Relaxed crystal structures

KCuAs (P63/mmc), relaxed in r2SCAN:
{"group": "P6_3/mmc", "cell": {"a": 4.053, "c": 10.4}, "sites": [["K", "2a", 0, 0, 0], ["Cu", "2c", "1/3", "2/3", 0.25], ["As", "2d", "1/3", "2/3", 0.75]]}

CaPdAs (P63/mmc), relaxed in r2SCAN:
{"group": "P6_3/mmc", "cell": {"a": 4.237, "c": 8.232}, "sites": [["Ca", "2a", 0, 0, 0], ["Pd", "2c", "1/3", "2/3", 0.25], ["As", "2d", "1/3", "2/3", 0.75]]}

NaNiAs (P63/mmc), relaxed in r2SCAN:
{"group": "P6_3/mmc", "cell": {"a": 3.895, "c": 8.839}, "sites": [["Na", "2a", 0, 0, 0], ["Ni", "2c", "1/3", "2/3", 0.25], ["As", "2d", "1/3", "2/3", 0.75]]}

LuNiAs (P63/mmc), relaxed in r2SCAN:
{"group": "P6_3/mmc", "cell": {"a": 3.977, "c": 7.519}, "sites": [["Lu", "2a", 0, 0, 0], ["Ni", "2c", "1/3", "2/3", 0.25], ["As", "2d", "1/3", "2/3", 0.75]]}
